Relaxed structures from a DFT study of Ru substituting for Al at the asymmetric 35.4° grain boundary (1 -4 1)/(-11 -4 5) (Σ27) in CsCl-type RuAl

They can include metastable forms and reference structures, such as a clean host or a free molecule. Learned potentials proposed many of the starting structures, and made any amorphous part.

A form of the boundary (Al113Ru145), relaxed in r2SCAN:
258
Lattice="9.8936 0 0.0074 -4.4971 11.4477 0.0071 -4.4826 3.8082 30.9066" pbc="T T T"
Al 0 0 0
Ru -1.365 7.631 0.028
Al 3.591 7.642 0.013
Al -0.871 2.745 0.659
Ru 4.057 2.747 0.673
Al 0.892 6.577 0.711
Ru 5.849 6.566 0.702
Ru -2.267 10.389 0.727
Al 2.69 10.403 0.722
Ru 1.362 1.683 1.386
Al 6.316 1.686 1.363
Al -1.813 5.523 1.423
Ru 3.152 5.508 1.413
Al -0.025 9.345 1.432
Ru 4.937 9.341 1.448
Al 3.582 0.614 2.103
Ru 8.552 0.654 2.119
Ru 0.452 4.442 2.101
Al 5.419 4.442 2.066
Al -2.724 8.265 2.122
Ru 2.229 8.279 2.155
Al 2.715 3.362 2.765
Ru 7.691 3.372 2.761
Ru -0.482 7.218 2.845
Al 4.487 7.23 2.762
Ru 1.334 11.046 2.85
Al -3.625 11.05 2.85
Al 0.051 2.284 3.475
Ru 4.962 2.291 3.456
Al 1.736 6.148 3.47
Al 3.579 10.059 3.494
Ru 6.644 6.205 3.592
Ru -1.434 9.962 3.561
Al 7.212 1.241 4.236
Al -0.934 5.124 4.161
Ru 4.037 5.183 4.226
Al 0.782 9.003 4.196
Ru 2.267 1.251 4.253
Ru 5.721 8.921 4.32
Al 6.348 3.924 4.699
Ru 1.432 4.053 4.87
Al -1.905 7.885 4.918
Ru 3.015 7.968 4.852
Al -0.025 11.599 4.96
Ru -4.954 11.59 5.085
Al 3.699 2.925 5.454
Ru -1.287 2.957 5.553
Ru 0.447 6.949 5.695
Al -2.644 10.591 5.69
Ru 2.286 10.524 5.76
Ru 5.142 6.973 5.911
Al 0.956 1.859 6.279
Ru -2.433 5.78 6.267
Ru 2.709 5.898 6.258
Ru 5.846 1.923 6.405
Ru 4.369 9.323 6.524
Ru -0.51 9.351 6.452
Ru 5.217 4.662 6.721
Al 0.014 4.791 6.672
Ru 3.352 0.934 7.21
Al 8.295 0.983 7.183
Ru 2.083 8.323 7.332
Ru 2.448 3.554 7.518
Ru -2.996 8.203 7.514
Ru 7.398 3.527 7.665
Al 0.877 10.8 7.728
Ru -3.959 10.856 7.826
Ru 3.596 5.761 8.453
Ru -1.292 6.047 8.451
Ru 0.062 3.653 8.709
Ru 3.182 10.566 8.74
Ru 4.813 3.482 8.76
Ru 4.559 8.308 8.833
Al -1.692 10.507 8.846
Ru 1.33 1.563 8.887
Ru -0.403 8.292 8.883
Al 6.31 1.432 8.964
Ru 5.98 6.181 9.237
Al 1.105 6.244 9.32
Ru -1.322 1.877 9.865
Ru 2.339 4.065 9.936
Al 3.58 1.766 10.047
Al 7.265 4.071 9.998
Ru -3.149 8.868 10.101
Ru 0.45 11.101 10.114
Al 1.825 8.923 10.2
Al -4.546 11.121 10.24
Ru 3.268 6.78 10.652
Al -1.767 6.77 10.783
Ru -0.372 4.6 10.945
Al 4.611 4.566 11.039
Ru 5.862 2.325 11.211
Al 0.884 2.327 11.275
Ru -2.251 11.541 11.27
Al 2.73 11.556 11.29
Ru 4.078 9.335 11.377
Al -0.866 9.378 11.475
Ru 0.562 7.238 11.695
Al 5.5 7.244 11.766
Ru -3.091 5.074 12.149
Al 1.833 5.086 12.208
Al -1.754 2.844 12.314
Ru 3.168 2.857 12.34
Ru -4.973 12.082 12.521
Al -0.016 12.079 12.531
Al -3.613 9.906 12.677
Ru 1.383 9.918 12.656
Ru -2.217 7.784 12.962
Al 2.714 7.774 13.011
Ru 4.091 5.596 13.244
Al -0.838 5.621 13.285
Ru 0.448 3.378 13.521
Al 5.413 3.372 13.536
Al -2.691 12.586 13.666
Ru 2.264 12.604 13.684
Ru -1.35 10.404 13.878
Al 3.594 10.387 13.886
Al 0.041 8.247 14.092
Ru 4.969 8.243 14.11
Al -3.575 6.084 14.458
Ru 1.377 6.086 14.453
Ru -2.212 3.884 14.651
Al 2.732 3.896 14.67
Al -5.392 13.107 14.886
Ru -0.45 13.112 14.884
Al 0.904 10.894 15.033
Ru -4.037 10.913 15.057
Al -2.705 8.727 15.32
Ru 2.259 8.718 15.329
Ru -1.322 6.566 15.577
Al 3.642 6.557 15.586
Ru 4.974 4.371 15.85
Al 0.033 4.39 15.873
Ru 1.387 2.172 16.022
Al 6.329 2.177 16.021
Al -1.795 11.388 16.237
Ru 3.149 11.4 16.256
Al 4.512 9.2 16.449
Ru -0.44 9.198 16.454
Ru -4.032 7.041 16.796
Al 0.896 7.037 16.815
Al -2.657 4.897 17.02
Ru 2.287 4.881 17.028
Ru -1.327 2.681 17.222
Al 3.628 2.698 17.24
Al -4.476 11.913 17.37
Ru 0.489 11.906 17.385
Al 1.775 9.663 17.622
Ru -3.154 9.688 17.663
Al -1.777 7.51 17.895
Ru 3.154 7.5 17.945
Al 4.55 5.378 18.23
Ru -0.446 5.367 18.25
Al 0.953 3.205 18.376
Ru 5.91 3.202 18.385
Ru -2.231 12.427 18.566
Al 2.691 12.44 18.593
Al -0.896 10.199 18.699
Ru 4.028 10.21 18.757
Al -4.563 8.04 19.14
Ru 0.374 8.046 19.212
Al 1.803 5.907 19.431
Ru -3.141 5.949 19.53
Al -1.793 3.728 19.617
Ru 3.188 3.743 19.636
Al 0.053 12.957 19.631
Ru -4.925 12.96 19.696
Al -3.674 10.718 19.867
Ru 1.309 10.684 19.961
Al 2.704 8.514 20.123
Ru -2.331 8.504 20.254
Al 5.483 4.163 20.667
Al -0.888 6.361 20.706
Ru 0.487 4.184 20.792
Ru 4.086 6.416 20.806
Al -6.328 11.214 20.908
Al -2.643 13.518 20.86
Ru -1.402 11.219 20.97
Ru 2.259 13.407 21.042
Al -0.168 9.04 21.587
Ru -5.043 9.103 21.669
Al -5.373 13.853 21.942
Ru 1.34 6.992 22.023
Ru -0.393 13.721 22.019
Al 2.629 4.777 22.06
Ru -3.622 6.976 22.073
Ru -3.876 11.802 22.147
Ru -2.245 4.718 22.166
Ru 0.875 11.631 22.197
Ru 2.229 9.237 22.456
Ru -2.659 9.523 22.453
Ru 4.896 4.428 23.08
Al 0.06 4.484 23.179
Ru -6.461 11.757 23.241
Ru 3.933 7.081 23.393
Ru -1.511 11.73 23.388
Ru -1.146 6.961 23.575
Al -7.358 14.301 23.724
Ru -2.415 14.35 23.696
Al 0.923 10.493 24.234
Ru -4.28 10.622 24.186
Ru -3.432 5.961 24.382
Ru 1.447 5.933 24.455
Ru -4.909 13.361 24.502
Ru -1.772 9.386 24.649
Ru 3.37 9.504 24.639
Al -0.019 13.426 24.628
Ru -4.205 8.311 24.995
Ru -1.349 4.76 25.147
Al 3.581 4.694 25.216
Ru 0.49 8.335 25.212
Ru 2.224 12.327 25.353
Al -2.762 12.359 25.453
Ru 5.891 3.695 25.822
Al 0.962 3.685 25.946
Al 2.842 7.399 25.989
Ru -0.495 11.231 26.036
Ru -2.078 7.316 26.054
Al -5.411 11.36 26.207
Ru -4.784 6.363 26.587
Al 0.155 6.281 26.71
Ru -3.1 10.101 26.681
Al 1.871 10.16 26.745
Al -6.275 14.043 26.67
Ru -1.33 14.033 26.653
Ru 2.371 5.322 27.346
Ru -5.707 9.079 27.314
Al -2.642 5.225 27.412
Al -0.799 9.136 27.437
Al 0.886 13 27.431
Ru -4.025 12.993 27.451
Ru -0.397 4.238 28.057
Al 4.562 4.234 28.057
Al -3.55 8.054 28.144
Ru 1.419 8.067 28.061
Ru -6.754 11.912 28.145
Al -1.778 11.922 28.142
Ru -1.292 7.005 28.752
Al 3.661 7.019 28.784
Al -4.482 10.842 28.84
Ru 0.485 10.842 28.805
Ru -7.615 14.63 28.787
Al -2.645 14.67 28.803
Ru -4 5.943 29.458
Al 0.962 5.939 29.474
Ru -2.215 9.776 29.494
Al 2.75 9.761 29.483
Al -5.379 13.598 29.543
Ru -0.425 13.602 29.52
Al -1.753 4.881 30.185
Ru 3.204 4.895 30.18
Ru -4.912 8.718 30.205
Al 0.045 8.707 30.195
Ru -3.12 12.538 30.234
Al 1.808 12.539 30.248
Ru 0.464 3.808 30.907
Al -2.654 7.642 30.893
Ru 2.302 7.653 30.878

A form of the boundary (Al113Ru145), relaxed in r2SCAN:
258
Lattice="9.8936 0 0.0113 -4.4971 11.4477 -0.0013 -2.3895 3.031 31.0155" pbc="T T T"
Al 0 0 0
Al 1.799 3.824 0.01
Ru -1.361 7.622 0.015
Al -0.897 2.765 0.702
Ru 4.054 2.764 0.707
Al 0.889 6.574 0.71
Ru 5.845 6.567 0.706
Ru -2.24 10.373 0.706
Al 2.703 10.38 0.686
Ru 1.356 1.697 1.408
Al 6.303 1.712 1.408
Al -1.814 5.528 1.435
Ru 3.142 5.519 1.413
Al -0.003 9.311 1.409
Ru 4.949 9.316 1.403
Al 3.623 0.626 2.087
Ru 8.567 0.629 2.08
Ru 0.436 4.468 2.118
Al 5.412 4.452 2.106
Al -2.715 8.253 2.135
Ru 2.244 8.258 2.1
Al 2.689 3.402 2.811
Ru 7.662 3.416 2.819
Al 4.49 7.234 2.819
Al -3.584 10.989 2.782
Ru 1.378 11.007 2.78
Ru -0.47 7.207 2.852
Al 0.002 2.345 3.493
Ru 4.972 2.344 3.544
Al 1.755 6.187 3.548
Ru -1.353 9.929 3.526
Al 3.596 9.936 3.494
Ru 6.703 6.155 3.594
Al 7.25 1.261 4.117
Ru 2.285 1.244 4.165
Ru 4.033 5.136 4.204
Al 0.902 8.919 4.207
Al -0.95 5.138 4.272
Ru 5.817 8.885 4.267
Al 0.027 11.583 4.792
Ru 1.308 4.1 4.922
Al 6.25 4.063 4.922
Ru 4.957 11.62 4.857
Al -1.873 7.854 4.974
Ru 3.11 7.855 4.965
Al 3.558 3.042 5.506
Ru 8.448 3.019 5.65
Al -2.738 10.535 5.59
Ru 2.243 10.649 5.643
Ru 0.351 6.882 5.746
Al 5.287 6.84 5.76
Al 0.907 1.885 6.057
Ru 5.933 1.781 6.258
Al 2.659 5.774 6.3
Al 4.498 9.53 6.359
Ru -0.491 9.565 6.442
Ru -2.434 5.77 6.52
Ru 3.218 0.806 6.844
Al 8.265 0.808 6.868
Al 1.802 8.649 6.939
Al -0.121 4.791 6.964
Ru -3.18 8.523 7.231
Ru 2.175 3.638 7.664
Ru 6.887 3.676 7.748
Ru -3.855 11.385 7.777
Al -1.089 7.42 7.898
Ru 3.695 7.501 7.943
Ru 0.86 11.201 7.896
Ru 4.505 2.636 8.016
Ru -0.123 2.62 8.136
Ru 4.746 5.102 8.229
Ru -1.501 10.401 8.633
Ru 3.711 10.331 8.735
Ru 7.147 1.354 8.964
Ru 2.2 1.405 9.112
Ru 0.758 8.509 9.132
Al 1.99 5.995 9.277
Ru 6.987 5.994 9.268
Al 5.528 8.217 9.356
Ru -1.774 3.586 9.835
Ru 3.261 3.784 9.986
Ru 4.813 1.595 10.093
Ru -0.419 1.33 10.157
Ru -2.03 8.527 10.231
Al -3.511 10.684 10.31
Ru 1.54 10.86 10.336
Al 2.938 8.506 10.423
Ru 4.308 6.283 10.519
Ru 5.696 4.074 10.626
Al -0.641 6.341 10.565
Ru 0.62 4.057 10.693
Ru -1.158 11.248 11.235
Ru 6.991 1.932 11.396
Al 1.96 1.966 11.45
Al 3.766 11.075 11.478
Al 0.159 9.009 11.62
Ru 5.122 8.982 11.629
Ru 1.55 6.822 11.691
Al 6.492 6.842 11.791
Ru -2.057 4.667 12.056
Al 2.866 4.723 12.226
Al -0.607 2.497 12.436
Ru 4.292 2.528 12.355
Ru -3.87 11.656 12.629
Al -2.496 9.48 12.739
Al 1.005 11.665 12.689
Ru 2.406 9.481 12.78
Ru -1.175 7.29 12.936
Al 3.758 7.307 13.029
Ru 5.179 5.15 13.163
Al 0.232 5.168 13.223
Ru 1.566 2.986 13.596
Al 6.477 3.028 13.646
Ru 3.322 12.23 13.737
Al -1.614 12.19 13.757
Ru -0.314 9.985 13.949
Al 4.628 9.997 14.013
Al 1.061 7.811 14.15
Ru 6.011 7.825 14.17
Al -2.528 5.688 14.488
Ru 2.433 5.68 14.481
Ru -1.15 3.504 14.668
Al 3.813 3.519 14.737
Ru 0.605 12.726 14.935
Al -4.338 12.711 14.955
Ru -2.98 10.478 15.112
Al 1.966 10.5 15.114
Al -1.649 8.305 15.375
Ru 3.298 8.318 15.413
Ru -0.255 6.171 15.604
Al 4.692 6.184 15.642
Al 1.076 3.989 15.904
Ru 6.022 4.011 15.905
Ru 2.437 1.763 16.082
Al 7.38 1.778 16.062
Al -0.771 10.97 16.281
Ru 4.192 10.985 16.349
Ru 0.61 8.809 16.537
Al 5.57 8.801 16.529
Ru -2.968 6.664 16.847
Al 1.981 6.678 16.867
Al -1.585 4.492 17.005
Ru 3.357 4.504 17.068
Ru -0.279 2.259 17.28
Al 4.656 2.299 17.261
Al -3.434 11.461 17.371
Ru 1.476 11.503 17.421
Al 2.811 9.321 17.794
Ru -2.136 9.339 17.854
Al -0.715 7.182 17.988
Ru 4.218 7.199 18.081
Ru 0.636 5.008 18.237
Al 2.038 2.824 18.328
Al 5.539 5.009 18.278
Ru 6.913 2.833 18.388
Al 3.65 11.992 18.582
Ru -1.25 11.961 18.662
Al 0.177 9.766 18.791
Ru 5.099 9.822 18.961
Al -3.449 7.647 19.226
Ru 1.493 7.667 19.326
Ru -2.079 5.506 19.388
Al 2.883 5.48 19.397
Al -0.723 3.414 19.539
Al 1.082 12.523 19.567
Ru -3.948 12.557 19.621
Ru 4.201 3.241 19.782
Ru 2.423 10.432 20.324
Ru -2.653 10.415 20.392
Al 3.684 8.148 20.452
Ru -1.266 8.206 20.498
Al 0.104 5.983 20.594
Ru 1.502 3.629 20.681
Al 6.553 3.805 20.707
Ru 5.072 5.962 20.786
Ru -1.771 12.894 20.925
Ru 3.461 13.159 20.86
Ru -0.218 10.705 21.031
Ru -5.077 10.903 21.171
Al -2.486 6.272 21.661
Ru -3.944 8.495 21.749
Al 1.053 8.494 21.74
Ru 2.284 5.98 21.886
Ru 0.843 13.084 21.905
Ru -4.105 13.135 22.053
Ru -0.668 4.158 22.283
Ru 4.543 4.088 22.385
Ru -1.703 9.387 22.789
Ru 3.165 11.869 22.881
Ru -1.462 11.853 23.001
Ru 2.183 3.288 23.121
Ru -0.652 6.988 23.074
Al 4.131 7.069 23.12
Ru 6.898 3.104 23.24
Ru -3.845 10.813 23.27
Ru 0.868 10.851 23.353
Ru 6.223 5.966 23.786
Al 1.241 5.84 24.078
Al 3.164 9.698 24.053
Al -5.222 13.681 24.149
Ru -0.175 13.683 24.173
Ru 5.477 8.719 24.498
Ru 3.533 4.924 24.575
Al -1.456 4.959 24.659
Al 0.383 8.715 24.718
Ru -2.891 12.708 24.76
Al 2.135 12.604 24.96
Al -2.244 7.649 25.257
Ru 2.691 7.607 25.271
Ru 0.8 3.84 25.375
Al 5.781 3.954 25.428
Ru -5.406 11.47 25.368
Al -0.515 11.447 25.512
Al 4.916 6.635 26.044
Ru -0.068 6.634 26.052
Al -3.208 10.426 26.095
Ru 1.735 10.389 26.095
Ru -1.914 2.869 26.161
Al 3.015 2.906 26.225
Al 3.992 9.351 26.746
Ru -2.775 5.604 26.75
Al 2.14 5.57 26.811
Ru -0.991 9.353 26.813
Al -4.207 13.228 26.9
Ru 0.758 13.245 26.852
Ru -3.66 8.334 27.424
Al -0.554 4.553 27.524
Ru 4.396 4.56 27.491
Al 1.287 8.302 27.469
Ru -1.929 12.145 27.473
Al 3.041 12.144 27.524
Ru 1.665 3.482 28.238
Al 6.627 3.5 28.235
Al -1.448 7.255 28.199
Ru 3.513 7.282 28.165
Ru -4.619 11.073 28.198
Al 0.353 11.087 28.206
Ru 0.799 6.231 28.917
Al 5.758 6.236 28.882
Al -2.37 10.037 28.911
Ru 2.607 10.021 28.899
Ru -5.524 13.859 28.938
Al -0.581 13.863 28.93
Ru -1.906 5.173 29.614
Al 3.046 5.178 29.608
Ru -0.1 8.97 29.604
Al 4.857 8.961 29.582
Al -3.26 12.777 29.609
Ru 1.686 12.792 29.609
Al 0.339 4.109 30.332
Ru 5.282 4.116 30.311
Ru -2.803 7.922 30.311
Al 2.153 7.915 30.307
Ru -1.011 11.725 30.31
Al 3.939 11.724 30.315
Ru 2.557 3.031 31.016
Ru 4.404 6.867 31.002
Al 1.243 10.665 31.007
